Relaxed structures from a DFT study of the etch step (*O)3SiH + HF(g) + H2O(g) → (*O)2SiHF + *OH + H2O(g) (HF breaking the Si-O back bond, with H2O as the proton's relay) on α-cristobalite SiO2(101) with 4.9 single silanols per nm²

They can include metastable forms, forms that only their symmetry keeps from distorting, and reference structures, such as a clean host or a free molecule. Many lattices were held, and may come from another functional. Learned potentials proposed many of the starting structures, and made any amorphous part.

A slab (1 F, 19 H, 64 O and 32 Si atoms), relaxed in r2SCAN+rVV10 with the first 40 atoms held:
116
Lattice="12.8567 0 0 -2.0524 12.6918 0 0 0 25" pbc="T T F"
H 7.08 2.814 6
H 3.353 5.987 6
H -0.375 9.16 6
H 8.755 12.333 6
H 1.73 0.184 6.474
H 10.859 3.357 6.474
H 7.132 6.53 6.474
H 3.405 9.703 6.474
O 5.86 1.102 7.332
O 2.133 4.275 7.332
O 11.262 7.448 7.332
O 7.535 10.621 7.332
Si 6.589 2.542 7.355
Si 2.862 5.715 7.355
Si -0.866 8.888 7.355
Si 8.264 12.061 7.355
Si 2.254 0.295 7.843
O 9.267 0.518 7.774
Si 11.383 3.467 7.843
O 5.539 3.691 7.774
Si 7.656 6.64 7.843
O 1.812 6.864 7.774
Si 3.929 9.813 7.843
O 10.941 10.037 7.774
O 0 2.816 7.898
O 9.129 5.989 7.898
O 5.402 9.162 7.898
O 1.675 12.335 7.898
Si 5.232 0.017 8.345
O 2.383 1.84 8.29
Si 1.505 3.19 8.345
O 11.512 5.013 8.29
Si 10.634 6.363 8.345
O 7.785 8.186 8.29
Si 6.907 9.536 8.345
O 4.058 11.358 8.29
O 7.806 2.577 8.414
O 4.078 5.75 8.414
O 0.351 8.923 8.414
O 9.481 12.096 8.414
Si 9.108 1.719 8.845
Si 5.379 4.892 8.849
Si 10.778 11.238 8.847
O 10.405 2.681 8.867
O 6.681 5.849 8.865
Si 1.651 8.065 8.854
O 2.953 9.022 8.866
O -0.773 12.19 8.867
O 5.234 0.647 9.834
O 1.534 3.843 9.817
O 10.664 7.009 9.824
O 6.919 10.179 9.827
O 8.947 1.116 10.338
O 5.202 4.291 10.336
O 10.547 10.653 10.334
O 1.466 7.488 10.352
O 0.101 2.174 11.238
Si 4.604 0.448 11.31
Si 0.877 3.596 11.265
O 9.194 5.404 11.281
Si 10.009 6.803 11.277
O 5.479 8.569 11.308
Si 6.28 9.973 11.293
O 1.762 11.725 11.329
O 3.606 1.67 11.65
O -0.153 4.8 11.593
O 9.011 8.021 11.615
O 5.302 11.209 11.645
Si 9.467 1.377 11.846
Si 11.097 10.858 11.842
Si 5.694 4.537 11.858
Si 1.965 7.688 11.883
O -0.303 10.186 11.99
O 10.919 0.742 12.128
O 7.162 3.895 12.108
O 3.436 7.068 12.105
O 9.59 2.956 12.158
O 5.846 6.111 12.172
O -1.602 12.423 12.202
Si 8.703 4.291 12.342
O 2.072 9.251 12.276
O 5.8 0.479 12.401
Si 12.477 1.106 12.365
O 2.032 3.63 12.391
O 11.171 6.797 12.404
Si 4.977 7.459 12.386
O 7.465 10.001 12.395
Si 1.211 10.617 12.37
Si -0.366 5.921 12.743
Si 3.37 2.805 12.794
O 4.646 3.807 12.841
O 0.914 6.903 12.838
Si 8.78 9.145 12.762
Si 5.076 12.337 12.791
O 8.389 0.693 12.852
O 10.068 10.118 12.851
O -0.145 1.746 13.841
O 1.344 11.3 13.832
O 8.889 4.821 13.882
O 5.146 8.019 13.895
H 4.944 11.75 14.125
H 0.758 1.698 14.19
O 3.042 2.178 14.241
H 9.808 4.861 14.19
O -0.732 5.209 14.164
H 6.044 8.158 14.222
O 8.425 8.455 14.192
H 7.972 1.873 14.399
H -0.249 4.408 14.397
H 8.965 7.72 14.493
H 1.279 10.761 14.622
H 3.805 1.887 14.782
H 7.785 3.323 14.9
O 7.574 2.401 15.11
H 6.157 1.966 15.377
F 5.281 1.578 15.574

A slab (1 F, 19 H, 64 O and 32 Si atoms), relaxed in r2SCAN+rVV10 with the first 40 atoms held:
116
Lattice="12.8567 0 0 -2.0524 12.6918 0 0 0 25" pbc="T T F"
H 7.08 2.814 6
H 3.353 5.987 6
H -0.375 9.16 6
H 8.755 12.333 6
H 1.73 0.184 6.474
H 10.859 3.357 6.474
H 7.132 6.53 6.474
H 3.405 9.703 6.474
O 5.86 1.102 7.332
O 2.133 4.275 7.332
O 11.262 7.448 7.332
O 7.535 10.621 7.332
Si 6.589 2.542 7.355
Si 2.862 5.715 7.355
Si -0.866 8.888 7.355
Si 8.264 12.061 7.355
Si 2.254 0.295 7.843
O 9.267 0.518 7.774
Si 11.383 3.467 7.843
O 5.539 3.691 7.774
Si 7.656 6.64 7.843
O 1.812 6.864 7.774
Si 3.929 9.813 7.843
O 10.941 10.037 7.774
O 0 2.816 7.898
O 9.129 5.989 7.898
O 5.402 9.162 7.898
O 1.675 12.335 7.898
Si 5.232 0.017 8.345
O 2.383 1.84 8.29
Si 1.505 3.19 8.345
O 11.512 5.013 8.29
Si 10.634 6.363 8.345
O 7.785 8.186 8.29
Si 6.907 9.536 8.345
O 4.058 11.358 8.29
O 7.806 2.577 8.414
O 4.078 5.75 8.414
O 0.351 8.923 8.414
O 9.481 12.096 8.414
Si 9.109 1.716 8.848
Si 10.771 11.24 8.847
O 10.405 2.68 8.858
Si 5.379 4.891 8.852
O 6.679 5.849 8.864
Si 1.648 8.062 8.856
O 2.952 9.02 8.869
O -0.77 12.182 8.867
O 1.571 3.873 9.802
O 10.694 7.025 9.814
O 6.899 10.161 9.841
O 5.249 0.595 9.858
O 8.96 1.108 10.331
O 5.207 4.289 10.344
O 10.481 10.695 10.339
O 1.444 7.483 10.354
O 0.187 2.16 11.183
Si 0.911 3.603 11.24
O 9.071 5.537 11.23
Si 4.548 0.368 11.291
Si 9.999 6.856 11.251
O 5.452 8.548 11.32
Si 6.266 9.953 11.31
O 1.648 11.67 11.261
O 3.577 1.629 11.576
O -0.159 4.767 11.568
O 9.085 8.133 11.574
O 5.327 11.204 11.702
Si 9.485 1.497 11.811
Si 11.015 10.896 11.849
O 9.69 3.108 11.931
Si 5.695 4.513 11.873
Si 1.9 7.668 11.899
O -0.421 10.144 11.96
O 10.939 0.839 12.093
O 7.179 3.921 12.13
O 3.383 7.092 12.133
O 5.772 6.084 12.221
O -1.607 12.45 12.223
Si 12.493 1.153 12.333
Si 8.724 4.351 12.27
O 1.926 9.227 12.32
Si 1.078 10.598 12.331
O 2.071 3.654 12.371
O 11.137 6.751 12.398
Si 4.932 7.455 12.406
O 7.419 9.947 12.439
O 5.62 0.282 12.505
Si 3.368 2.751 12.725
Si -0.407 5.864 12.731
O 8.387 0.974 12.845
O 4.665 3.712 12.837
O 0.869 6.847 12.847
Si 8.773 9.162 12.783
O 9.992 10.217 12.9
Si 4.458 11.693 12.981
H 3.596 10.58 13.359
H 8.356 1.386 13.74
O -0.115 1.858 13.786
O 9 4.831 13.818
O 1.126 11.362 13.778
O 5.099 8.023 13.914
H 0.801 1.832 14.105
O 2.998 2.015 14.136
H 9.942 4.897 14.056
O -0.792 5.103 14.124
H 3.34 1.119 14.248
H -0.446 4.208 14.247
H 5.996 8.17 14.239
O 8.473 8.386 14.179
F 5.203 12.004 14.345
H 9.015 7.63 14.42
H 0.979 10.825 14.561
H 8.355 3.312 14.886
O 8.277 2.378 15.144
H 7.416 2.288 15.564

A slab (1 F, 19 H, 64 O and 32 Si atoms), relaxed in r2SCAN+rVV10 with the first 40 atoms held:
116
Lattice="12.8567 0 0 -2.0524 12.6918 0 0 0 25" pbc="T T F"
H 7.08 2.814 6
H 3.353 5.987 6
H -0.375 9.16 6
H 8.755 12.333 6
H 1.73 0.184 6.474
H 10.859 3.357 6.474
H 7.132 6.53 6.474
H 3.405 9.703 6.474
O 5.86 1.102 7.332
O 2.133 4.275 7.332
O 11.262 7.448 7.332
O 7.535 10.621 7.332
Si 6.589 2.542 7.355
Si 2.862 5.715 7.355
Si -0.866 8.888 7.355
Si 8.264 12.061 7.355
Si 2.254 0.295 7.843
O 9.267 0.518 7.774
Si 11.383 3.467 7.843
O 5.539 3.691 7.774
Si 7.656 6.64 7.843
O 1.812 6.864 7.774
Si 3.929 9.813 7.843
O 10.941 10.037 7.774
O 0 2.816 7.898
O 9.129 5.989 7.898
O 5.402 9.162 7.898
O 1.675 12.335 7.898
Si 5.232 0.017 8.345
O 2.383 1.84 8.29
Si 1.505 3.19 8.345
O 11.512 5.013 8.29
Si 10.634 6.363 8.345
O 7.785 8.186 8.29
Si 6.907 9.536 8.345
O 4.058 11.358 8.29
O 7.806 2.577 8.414
O 4.078 5.75 8.414
O 0.351 8.923 8.414
O 9.481 12.096 8.414
Si 9.108 1.722 8.85
O 10.409 2.678 8.863
Si 5.378 4.89 8.853
O 6.679 5.849 8.866
Si 1.649 8.067 8.851
O 2.958 9.015 8.87
Si 10.777 11.238 8.852
O -0.772 12.188 8.867
O 5.277 0.641 9.83
O 1.548 3.836 9.821
O 10.675 7.012 9.819
O 6.896 10.161 9.836
O 5.186 4.3 10.346
O 10.536 10.669 10.344
O 8.938 1.155 10.351
O 1.431 7.505 10.355
O 0.132 2.134 11.223
O 9.197 5.354 11.208
O 1.776 11.666 11.248
Si 4.616 0.389 11.277
Si 0.895 3.562 11.265
Si 9.999 6.759 11.256
O 5.486 8.528 11.339
Si 6.272 9.948 11.308
O 3.586 1.598 11.581
O -0.138 4.761 11.601
O 8.989 7.966 11.598
O 5.267 11.154 11.676
Si 9.435 1.39 11.876
Si 5.67 4.496 11.88
Si 1.915 7.703 11.884
Si 11.067 10.844 11.865
O -0.319 10.2 11.992
O 10.901 0.765 12.122
O 7.154 3.907 12.111
O 3.383 7.067 12.104
O 9.564 2.96 12.243
O 5.77 6.066 12.251
O 2.028 9.249 12.329
O -1.649 12.404 12.268
O 5.766 0.429 12.413
Si 12.454 1.107 12.369
O 2.054 3.593 12.394
Si 8.694 4.314 12.352
O 11.163 6.748 12.385
Si 4.927 7.431 12.387
O 7.464 9.966 12.399
Si 1.193 10.643 12.366
Si 3.363 2.702 12.746
Si -0.382 5.877 12.747
O 8.375 0.643 12.832
O 4.634 3.702 12.838
Si 8.765 9.077 12.76
O 10.048 10.059 12.847
Si 5.067 12.312 12.808
O 0.896 6.881 12.857
O -0.169 1.812 13.821
O 8.897 5.02 13.81
O 1.338 11.41 13.779
O 5.016 8 13.918
O 3.014 1.953 14.147
H 4.924 11.728 14.142
H 0.733 1.751 14.173
H 9.783 4.944 14.191
O -0.704 5.157 14.17
O 8.409 8.34 14.165
H 3.333 1.045 14.251
H -0.394 4.249 14.289
H 8.724 7.436 14.285
H 5.895 8.161 14.288
H 1.361 10.852 14.592
H 2.038 7.145 14.693
H 3.449 7.779 14.893
O 2.572 7.668 15.307
H 1.913 8.93 15.611
F 1.445 9.782 15.81

A slab (1 F, 19 H, 64 O and 32 Si atoms), relaxed in r2SCAN+rVV10 with the first 40 atoms held:
116
Lattice="12.8567 0 0 -2.0524 12.6918 0 0 0 25" pbc="T T F"
H 7.08 2.814 6
H 3.353 5.987 6
H -0.375 9.16 6
H 8.755 12.333 6
H 1.73 0.184 6.474
H 10.859 3.357 6.474
H 7.132 6.53 6.474
H 3.405 9.703 6.474
O 5.86 1.102 7.332
O 2.133 4.275 7.332
O 11.262 7.448 7.332
O 7.535 10.621 7.332
Si 6.589 2.542 7.355
Si 2.862 5.715 7.355
Si -0.866 8.888 7.355
Si 8.264 12.061 7.355
Si 2.254 0.295 7.843
O 9.267 0.518 7.774
Si 11.383 3.467 7.843
O 5.539 3.691 7.774
Si 7.656 6.64 7.843
O 1.812 6.864 7.774
Si 3.929 9.813 7.843
O 10.941 10.037 7.774
O 0 2.816 7.898
O 9.129 5.989 7.898
O 5.402 9.162 7.898
O 1.675 12.335 7.898
Si 5.232 0.017 8.345
O 2.383 1.84 8.29
Si 1.505 3.19 8.345
O 11.512 5.013 8.29
Si 10.634 6.363 8.345
O 7.785 8.186 8.29
Si 6.907 9.536 8.345
O 4.058 11.358 8.29
O 7.806 2.577 8.414
O 4.078 5.75 8.414
O 0.351 8.923 8.414
O 9.481 12.096 8.414
Si 9.109 1.721 8.848
O 10.408 2.679 8.865
Si 5.378 4.892 8.851
O 6.68 5.848 8.866
Si 1.65 8.065 8.857
O 2.955 9.019 8.865
Si 10.777 11.236 8.853
O -0.773 12.19 8.867
O 5.236 0.643 9.836
O 1.53 3.853 9.811
O 10.67 7.023 9.814
O 6.925 10.166 9.83
O 5.203 4.295 10.348
O 10.543 10.663 10.343
O 8.943 1.15 10.352
O 1.451 7.493 10.354
O 0.139 2.162 11.247
O 9.17 5.394 11.206
Si 9.988 6.794 11.25
Si 4.595 0.409 11.299
Si 0.882 3.601 11.26
O 5.463 8.554 11.301
Si 6.278 9.951 11.29
O 1.768 11.685 11.32
O -0.165 4.782 11.601
O 8.981 8.005 11.585
O 5.305 11.201 11.617
O 3.594 1.628 11.654
Si 9.449 1.415 11.866
Si 5.688 4.539 11.872
Si 1.93 7.696 11.892
Si 11.067 10.853 11.865
O -0.329 10.196 12.015
O 10.904 0.787 12.143
O 3.402 7.07 12.106
O 9.57 2.988 12.208
O 7.161 3.929 12.164
O 5.79 6.105 12.218
O -1.646 12.417 12.241
O 2.047 9.255 12.287
O 5.777 0.432 12.409
Si 12.468 1.12 12.381
O 2.073 3.671 12.353
Si 8.712 4.347 12.354
O 11.141 6.778 12.383
Si 4.936 7.471 12.396
O 7.445 9.977 12.407
Si 1.181 10.617 12.403
Si -0.396 5.912 12.743
O 8.357 0.713 12.846
Si 3.351 2.777 12.774
O 0.88 6.897 12.834
Si 8.758 9.102 12.761
O 10.031 10.094 12.85
Si 5.087 12.317 12.769
O 4.685 3.72 12.862
O -0.148 1.795 13.842
O 8.95 5.01 13.822
O 5.096 8.06 13.893
O 1.178 11.236 13.89
H 9.864 4.985 14.149
H 4.965 11.715 14.098
H 0.758 1.748 14.186
O 2.945 2.163 14.211
H 6.094 2.84 14.193
O -0.777 5.194 14.156
H 5.991 8.195 14.23
O 8.413 8.364 14.166
H 8.774 7.483 14.32
H 1.929 11.695 14.287
H 7.319 1.923 14.354
H -0.355 4.353 14.362
H 3.527 1.517 14.656
O 6.516 2.219 14.81
H 5.551 1.161 15.098
F 4.798 0.527 15.262

A slab (1 F, 19 H, 64 O and 32 Si atoms), relaxed in r2SCAN+rVV10 with the first 40 atoms held:
116
Lattice="12.8567 0 0 -2.0524 12.6918 0 0 0 25" pbc="T T F"
H 7.08 2.814 6
H 3.353 5.987 6
H -0.375 9.16 6
H 8.755 12.333 6
H 1.73 0.184 6.474
H 10.859 3.357 6.474
H 7.132 6.53 6.474
H 3.405 9.703 6.474
O 5.86 1.102 7.332
O 2.133 4.275 7.332
O 11.262 7.448 7.332
O 7.535 10.621 7.332
Si 6.589 2.542 7.355
Si 2.862 5.715 7.355
Si -0.866 8.888 7.355
Si 8.264 12.061 7.355
Si 2.254 0.295 7.843
O 9.267 0.518 7.774
Si 11.383 3.467 7.843
O 5.539 3.691 7.774
Si 7.656 6.64 7.843
O 1.812 6.864 7.774
Si 3.929 9.813 7.843
O 10.941 10.037 7.774
O 0 2.816 7.898
O 9.129 5.989 7.898
O 5.402 9.162 7.898
O 1.675 12.335 7.898
Si 5.232 0.017 8.345
O 2.383 1.84 8.29
Si 1.505 3.19 8.345
O 11.512 5.013 8.29
Si 10.634 6.363 8.345
O 7.785 8.186 8.29
Si 6.907 9.536 8.345
O 4.058 11.358 8.29
O 7.806 2.577 8.414
O 4.078 5.75 8.414
O 0.351 8.923 8.414
O 9.481 12.096 8.414
Si 9.107 1.72 8.849
Si 1.651 8.069 8.846
O 10.409 2.677 8.864
Si 5.378 4.89 8.851
O 6.679 5.849 8.867
O 2.958 9.018 8.869
Si 10.776 11.236 8.852
O -0.774 12.188 8.866
O 5.285 0.645 9.828
O 1.506 3.827 9.833
O 10.686 7.015 9.817
O 6.91 10.173 9.831
O 8.926 1.145 10.345
O 5.184 4.299 10.343
O 10.546 10.641 10.335
O 1.458 7.5 10.351
O 9.254 5.33 11.214
O 1.77 11.693 11.249
Si 4.632 0.402 11.279
O 0.162 2.138 11.32
Si 0.91 3.57 11.311
Si 10.032 6.748 11.26
O 5.531 8.517 11.319
Si 6.301 9.946 11.304
O 3.618 1.619 11.591
O 8.998 7.936 11.606
O -0.119 4.764 11.691
O 5.282 11.135 11.686
Si 9.456 1.353 11.862
Si 5.706 4.488 11.865
Si 1.971 7.729 11.863
Si 11.093 10.815 11.85
O -0.29 10.168 11.973
O 10.914 0.702 12.062
O 7.19 3.887 12.054
O 3.431 7.078 12.101
O 9.597 2.921 12.237
O 5.82 6.059 12.234
O -1.62 12.373 12.238
Si 8.729 4.275 12.332
O 2.093 9.278 12.285
O 5.787 0.419 12.411
Si 12.453 1.057 12.398
O 2.112 3.629 12.39
O 11.204 6.768 12.377
Si 4.982 7.424 12.374
O 7.496 9.961 12.391
Si 1.212 10.643 12.35
O 8.399 0.619 12.833
Si 3.403 2.723 12.758
O 4.688 3.709 12.848
Si -0.328 5.934 12.783
Si 8.788 9.061 12.755
O 10.084 10.024 12.842
Si 5.083 12.299 12.811
O 0.951 6.939 12.86
O 8.91 4.969 13.801
O 1.345 11.38 13.782
O 12.569 1.642 13.9
O 5.097 7.994 13.904
H 4.932 11.721 14.148
H 0.595 1.816 14.249
O 3.064 1.988 14.165
O -0.565 5.25 14.238
O 8.423 8.326 14.163
H 3.35 1.07 14.266
H 9.732 4.753 14.258
H 8.729 7.417 14.27
H 5.986 8.153 14.252
H 2.202 7.098 14.547
H 1.328 10.798 14.574
H 3.558 7.754 14.908
H -0.339 5.742 15.03
O 2.657 7.585 15.248
H 1.895 8.805 15.543
F 1.333 9.597 15.732

A slab (1 F, 19 H, 64 O and 32 Si atoms), relaxed in r2SCAN+rVV10 with the first 40 atoms held:
116
Lattice="12.8567 0 0 -2.0524 12.6918 0 0 0 25" pbc="T T F"
H 7.08 2.814 6
H 3.353 5.987 6
H -0.375 9.16 6
H 8.755 12.333 6
H 1.73 0.184 6.474
H 10.859 3.357 6.474
H 7.132 6.53 6.474
H 3.405 9.703 6.474
O 5.86 1.102 7.332
O 2.133 4.275 7.332
O 11.262 7.448 7.332
O 7.535 10.621 7.332
Si 6.589 2.542 7.355
Si 2.862 5.715 7.355
Si -0.866 8.888 7.355
Si 8.264 12.061 7.355
Si 2.254 0.295 7.843
O 9.267 0.518 7.774
Si 11.383 3.467 7.843
O 5.539 3.691 7.774
Si 7.656 6.64 7.843
O 1.812 6.864 7.774
Si 3.929 9.813 7.843
O 10.941 10.037 7.774
O 0 2.816 7.898
O 9.129 5.989 7.898
O 5.402 9.162 7.898
O 1.675 12.335 7.898
Si 5.232 0.017 8.345
O 2.383 1.84 8.29
Si 1.505 3.19 8.345
O 11.512 5.013 8.29
Si 10.634 6.363 8.345
O 7.785 8.186 8.29
Si 6.907 9.536 8.345
O 4.058 11.358 8.29
O 7.806 2.577 8.414
O 4.078 5.75 8.414
O 0.351 8.923 8.414
O 9.481 12.096 8.414
Si 9.108 1.719 8.843
Si 5.378 4.892 8.848
Si 10.778 11.238 8.849
O 10.405 2.681 8.866
O 6.682 5.847 8.865
Si 1.651 8.065 8.856
O 2.954 9.022 8.865
O -0.773 12.191 8.867
O 5.241 0.643 9.837
O 1.53 3.846 9.816
O 10.656 7.005 9.826
O 6.922 10.179 9.826
O 8.944 1.112 10.333
O 5.193 4.294 10.335
O 10.552 10.656 10.337
O 1.464 7.492 10.355
O 0.085 2.188 11.236
Si 4.6 0.439 11.305
Si 0.87 3.606 11.264
O 9.178 5.423 11.305
Si 10.002 6.818 11.282
O 5.472 8.567 11.298
Si 6.276 9.969 11.287
O 1.77 11.714 11.339
O 3.607 1.666 11.643
O -0.154 4.812 11.598
O 9.013 8.046 11.608
O 5.298 11.211 11.628
Si 9.463 1.384 11.838
Si 11.095 10.872 11.848
Si 5.687 4.539 11.856
Si 1.96 7.701 11.887
O -0.311 10.197 12.01
O 10.911 0.748 12.129
O 9.584 2.963 12.141
O 7.152 3.891 12.1
O 3.43 7.073 12.107
O 5.837 6.112 12.177
O -1.602 12.441 12.193
Si 8.691 4.293 12.348
O 2.076 9.266 12.265
O 5.779 0.453 12.422
Si 12.47 1.116 12.363
O 2.028 3.626 12.388
O 11.167 6.813 12.404
Si 4.97 7.463 12.384
O 7.447 9.999 12.401
Si 1.199 10.619 12.395
Si -0.372 5.936 12.748
O 8.378 0.702 12.843
Si 3.365 2.802 12.786
O 4.641 3.802 12.84
O 0.91 6.914 12.84
Si 8.777 9.162 12.763
Si 5.081 12.332 12.779
O 10.054 10.147 12.852
O -0.154 1.758 13.839
O 8.854 4.786 13.899
O 5.144 8.037 13.887
O 1.189 11.205 13.902
H 4.958 11.734 14.111
H 0.738 1.677 14.207
O 3.044 2.162 14.231
H 9.768 4.859 14.213
O -0.75 5.223 14.164
H 6.043 8.155 14.22
O 8.429 8.472 14.193
H 1.954 11.649 14.277
H 7.94 1.849 14.376
H -0.27 4.422 14.402
H 9.073 7.879 14.59
H 3.807 1.845 14.755
H 7.657 3.268 14.914
O 7.489 2.33 15.089
H 6.123 1.776 15.286
F 5.274 1.293 15.414

A slab (1 F, 17 H, 63 O and 32 Si atoms), relaxed in r2SCAN+rVV10 with the first 40 atoms held:
113
Lattice="12.8567 0 0 -2.0524 12.6918 0 0 0 25" pbc="T T F"
H 7.08 2.814 6
H 3.353 5.987 6
H -0.375 9.16 6
H 8.755 12.333 6
H 1.73 0.184 6.474
H 10.859 3.357 6.474
H 7.132 6.53 6.474
H 3.405 9.703 6.474
O 5.86 1.102 7.332
O 2.133 4.275 7.332
O 11.262 7.448 7.332
O 7.535 10.621 7.332
Si 6.589 2.542 7.355
Si 2.862 5.715 7.355
Si -0.866 8.888 7.355
Si 8.264 12.061 7.355
Si 2.254 0.295 7.843
O 9.267 0.518 7.774
Si 11.383 3.467 7.843
O 5.539 3.691 7.774
Si 7.656 6.64 7.843
O 1.812 6.864 7.774
Si 3.929 9.813 7.843
O 10.941 10.037 7.774
O 0 2.816 7.898
O 9.129 5.989 7.898
O 5.402 9.162 7.898
O 1.675 12.335 7.898
Si 5.232 0.017 8.345
O 2.383 1.84 8.29
Si 1.505 3.19 8.345
O 11.512 5.013 8.29
Si 10.634 6.363 8.345
O 7.785 8.186 8.29
Si 6.907 9.536 8.345
O 4.058 11.358 8.29
O 7.806 2.577 8.414
O 4.078 5.75 8.414
O 0.351 8.923 8.414
O 9.481 12.096 8.414
Si 5.381 4.894 8.847
Si 9.103 1.719 8.851
O 10.408 2.669 8.868
O 6.679 5.851 8.862
Si 1.65 8.066 8.861
O 2.954 9.022 8.862
Si 10.777 11.239 8.852
O -0.771 12.189 8.865
O 5.291 0.619 9.845
O 1.528 3.821 9.832
O 10.659 7.039 9.808
O 6.959 10.154 9.826
O 8.877 1.127 10.349
O 5.208 4.292 10.334
O 1.458 7.518 10.368
O 10.534 10.695 10.351
H 5.375 11.971 10.799
O 0.006 2.197 11.231
O 9.088 5.486 11.203
Si 9.951 6.855 11.24
Si 4.572 0.474 11.283
Si 0.83 3.593 11.265
O 5.415 8.608 11.34
Si 6.233 9.998 11.262
O 1.736 11.756 11.338
O 5.207 11.248 11.418
O 3.525 1.701 11.484
O -0.163 4.827 11.578
O 8.977 8.1 11.558
Si 9.372 1.477 11.863
Si 5.671 4.567 11.863
Si 1.906 7.735 11.917
Si 11.029 10.909 11.878
O -0.358 10.281 12.044
O 10.803 0.787 12.137
O 9.578 3.066 12.061
O 7.136 3.953 12.159
O 5.769 6.141 12.172
O 3.373 7.118 12.165
Si 8.683 4.387 12.326
O 1.994 9.297 12.316
O -1.704 12.479 12.266
O 5.671 0.641 12.443
Si 12.354 1.155 12.37
O 1.961 3.557 12.43
O 11.107 6.809 12.372
Si 4.921 7.498 12.422
O 7.381 10.047 12.401
Si 1.168 10.676 12.415
Si 3.353 2.773 12.692
Si -0.429 5.943 12.726
Si 8.701 9.177 12.742
O 4.591 3.805 12.8
O 0.839 6.937 12.841
O 8.289 0.902 12.897
O 9.979 10.166 12.859
Si 6.865 0.46 13.51
O 12.554 1.851 13.834
O 8.959 5.001 13.806
O 5.122 8.035 13.931
O 1.322 11.271 13.914
O 3.195 1.965 14.108
H 9.881 4.985 14.107
O -0.811 5.199 14.127
O 8.351 8.414 14.134
H 4.865 11.836 14.133
H 1.096 12.197 14.059
H 6.026 8.207 14.228
H 0.552 1.721 14.259
H -0.431 4.326 14.285
H 8.751 7.553 14.299
F 6.502 1.509 14.658
H 3.95 2.027 14.704

A slab (1 F, 17 H, 63 O and 32 Si atoms), relaxed in r2SCAN+rVV10 with the first 40 atoms held:
113
Lattice="12.8567 0 0 -2.0524 12.6918 0 0 0 25" pbc="T T F"
H 7.08 2.814 6
H 3.353 5.987 6
H -0.375 9.16 6
H 8.755 12.333 6
H 1.73 0.184 6.474
H 10.859 3.357 6.474
H 7.132 6.53 6.474
H 3.405 9.703 6.474
O 5.86 1.102 7.332
O 2.133 4.275 7.332
O 11.262 7.448 7.332
O 7.535 10.621 7.332
Si 6.589 2.542 7.355
Si 2.862 5.715 7.355
Si -0.866 8.888 7.355
Si 8.264 12.061 7.355
Si 2.254 0.295 7.843
O 9.267 0.518 7.774
Si 11.383 3.467 7.843
O 5.539 3.691 7.774
Si 7.656 6.64 7.843
O 1.812 6.864 7.774
Si 3.929 9.813 7.843
O 10.941 10.037 7.774
O 0 2.816 7.898
O 9.129 5.989 7.898
O 5.402 9.162 7.898
O 1.675 12.335 7.898
Si 5.232 0.017 8.345
O 2.383 1.84 8.29
Si 1.505 3.19 8.345
O 11.512 5.013 8.29
Si 10.634 6.363 8.345
O 7.785 8.186 8.29
Si 6.907 9.536 8.345
O 4.058 11.358 8.29
O 7.806 2.577 8.414
O 4.078 5.75 8.414
O 0.351 8.923 8.414
O 9.481 12.096 8.414
Si 10.777 11.239 8.849
Si 9.106 1.719 8.851
O 10.408 2.676 8.863
Si 5.379 4.891 8.857
O 6.682 5.844 8.864
Si 1.65 8.068 8.854
O 2.956 9.017 8.868
O -0.77 12.187 8.868
O 5.274 0.638 9.834
O 1.536 3.836 9.82
O 10.673 7.013 9.819
O 6.89 10.167 9.831
O 10.545 10.675 10.345
O 8.931 1.147 10.352
O 5.19 4.31 10.357
O 1.433 7.525 10.362
O 0.08 2.15 11.214
O 9.113 5.426 11.209
O 5.669 8.292 11.239
Si 4.597 0.421 11.273
Si 0.854 3.573 11.252
Si 9.978 6.795 11.251
Si 6.248 9.816 11.268
O 1.837 11.659 11.327
O 3.466 1.562 11.503
O -0.176 4.77 11.578
O 9.004 8.033 11.579
O 5.046 10.859 11.577
Si 9.425 1.439 11.863
Si 5.655 4.43 11.906
Si 1.926 7.68 11.898
Si 11.05 10.876 11.868
O -0.331 10.238 12.025
O 9.611 3.024 12.137
O 7.152 3.846 12.121
O 3.411 7.081 12.059
O 10.863 0.771 12.159
Si 8.682 4.332 12.327
O -1.664 12.437 12.263
O 5.69 0.626 12.438
Si 12.419 1.129 12.371
O 2.014 3.591 12.385
O 5.721 5.956 12.408
O 11.134 6.755 12.386
Si 4.964 7.381 12.386
O 2.007 9.228 12.377
O 7.414 9.967 12.385
Si 1.194 10.621 12.385
H 4.649 10.739 12.45
Si 3.295 2.65 12.696
Si -0.404 5.882 12.734
O 4.622 3.568 12.809
O 0.883 6.861 12.832
Si 8.74 9.122 12.751
O 8.341 0.808 12.872
O 10.015 10.119 12.854
Si 6.885 0.617 13.515
O -0.186 1.835 13.822
O 8.898 4.982 13.808
O 5.06 8.136 13.818
O 1.329 11.391 13.825
H 0.731 1.801 14.136
O 2.931 1.878 14.088
H 9.808 4.951 14.14
O -0.758 5.146 14.144
H 3.219 0.958 14.164
H 5.941 8.294 14.18
O 8.419 8.374 14.16
F 4.804 11.874 14.211
H -0.423 4.248 14.268
H 8.726 7.467 14.269
H 6.63 1.618 14.55
H 1.268 10.86 14.624
